Relaxed point defects in Zr5C4 (R-3m)

Each is one defect in a periodic cell, named by the atoms that it adds and removes. Nearby atoms may have rearranged, and its site needn't be the most stable one. Unless it was free, the lattice is the bulk crystal's, which may come from another functional.

One interstitial He atom (C12HeZr15, net moment 1.2 μB), relaxed in r2SCAN with the lattice free:
28
Lattice="-5.0312 -2.8923 -0.2348 0.0056 -5.7958 -0.3799 0.1254 -1.027 13.5562" pbc="T T T"
Zr -3.334 -5.803 -0.356
Zr -5.016 -2.904 -0.181
Zr -1.659 -2.907 -0.151
C -3.345 -7.826 0.883
C -1.672 -4.928 1.089
C 0.006 -2.033 1.293
Zr -1.675 -6.942 2.238
Zr -0.004 -4.054 2.438
Zr -3.359 -4.043 2.408
C -3.368 -6.072 3.755
C -0.022 -6.072 3.847
C -1.698 -3.173 3.958
Zr -3.341 -8.06 4.8
Zr -1.738 -5.152 5.014
Zr -0.016 -2.349 5.183
He -0.254 -1.122 6.791
Zr -4.839 -7.404 7.843
Zr -3.116 -4.564 8.035
Zr -1.548 -1.676 8.267
C -3.172 -6.558 9.088
C -4.841 -3.658 9.201
C -1.492 -3.664 9.294
Zr -4.864 -5.685 10.605
Zr -1.507 -5.692 10.64
Zr -3.194 -2.796 10.814
C -4.874 -7.705 11.754
C -3.197 -4.81 11.959
C -1.524 -1.912 12.164
